Relaxed point defects in Ta5Si3N (P63/mcm)

Each is one defect in a periodic cell, named by the atoms that it adds and removes. Nearby atoms may have rearranged, and its site needn't be the most stable one. Unless it was free, the lattice is the bulk crystal's, which may come from another functional.

Cd in place of one Ta atom (CdN12Si36Ta59), relaxed in r2SCAN:
108
Lattice="0 0 10.7518 11.1561 6.441 0 -11.1561 6.441 0" pbc="T T T"
N 0 0.009 0
Ta -3.673 2.174 0
Ta 3.673 2.174 0
Cd 0 4.294 0
Ta 7.437 4.294 0.014
N -3.711 6.436 0
N 3.711 6.436 0
Ta 0 8.535 0
Si 5.22 3.828 1.342
Ta -4.598 4.932 1.334
Ta -9.41 6.434 1.334
Si -6.735 6.446 1.317
Ta 5.469 6.44 1.344
Si 8.143 6.447 1.342
Ta -4.593 7.957 1.344
Ta 2.852 7.957 1.334
Si -2.207 9.048 1.342
Si 5.231 9.05 1.317
Si 1.503 10.267 1.317
Ta -0.876 11.367 1.344
Ta -0.875 1.507 1.366
Si 1.517 2.599 1.433
Si -2.227 3.828 1.433
Ta 2.852 4.929 1.366
Ta -1.976 6.446 1.366
Si 0.709 6.456 1.433
Ta -7.437 4.294 2.675
Ta 0 4.294 2.697
Ta 7.437 4.294 2.695
N -11.143 6.433 2.691
N -3.732 6.434 2.691
N 3.719 6.456 2.691
Ta -7.416 8.57 2.696
Ta 0.005 8.616 2.696
Ta 7.411 8.578 2.696
Ta 0.883 1.513 4.047
Si -1.514 2.609 4.035
Si -5.231 3.829 4.038
Si 2.216 3.825 4.035
Ta -2.85 4.92 4.047
Ta 4.595 4.921 4.022
Si -8.138 6.438 4.038
Ta -5.465 6.437 4.036
Si -0.702 6.448 4.035
Ta 1.967 6.449 4.047
Si 6.728 6.436 4.042
Ta 9.402 6.442 4.022
Ta -2.841 7.959 4.022
Ta 4.588 7.955 4.036
Si -5.219 9.05 4.042
Si 2.212 9.056 4.038
Si -1.509 10.278 4.042
Ta 0.877 11.372 4.036
Ta -7.437 4.294 5.367
Ta 0 4.294 5.376
Ta 7.437 4.294 5.385
N -3.723 6.443 5.376
N 3.723 6.443 5.376
Ta -7.432 8.585 5.376
Ta 0 8.594 5.376
Ta 7.432 8.585 5.376
N 0 12.877 5.376
Ta -0.883 1.513 6.705
Si 1.514 2.609 6.717
Si -2.216 3.825 6.717
Si 5.231 3.829 6.714
Ta -4.595 4.921 6.73
Ta 2.85 4.92 6.705
Ta -9.402 6.442 6.73
Si -6.728 6.436 6.71
Ta -1.967 6.449 6.705
Si 0.702 6.448 6.717
Ta 5.465 6.437 6.715
Si 8.138 6.438 6.714
Ta -4.588 7.955 6.715
Ta 2.841 7.959 6.73
Si 5.219 9.05 6.71
Si -2.212 9.056 6.714
Si 1.509 10.278 6.71
Ta -0.877 11.372 6.715
Ta -7.437 4.294 8.057
Ta 0 4.294 8.055
Ta 7.437 4.294 8.077
N 3.732 6.434 8.061
N 11.143 6.433 8.061
N -3.719 6.456 8.061
Ta -7.411 8.578 8.055
Ta -0.005 8.616 8.055
Ta 7.416 8.57 8.055
Si -1.517 2.599 9.319
Si 2.227 3.828 9.319
Si -0.709 6.456 9.319
Ta 0.875 1.507 9.386
Si -5.22 3.828 9.41
Ta -2.852 4.929 9.386
Ta 4.598 4.932 9.417
Si -8.143 6.447 9.41
Ta -5.469 6.44 9.408
Ta 1.976 6.446 9.386
Si 6.735 6.446 9.435
Ta 9.41 6.434 9.417
Ta -2.852 7.957 9.417
Ta 4.593 7.957 9.408
Si 2.207 9.048 9.41
Si -5.231 9.05 9.435
Si -1.503 10.267 9.435
Ta 0.876 11.367 9.408
Ta -7.437 4.294 10.738
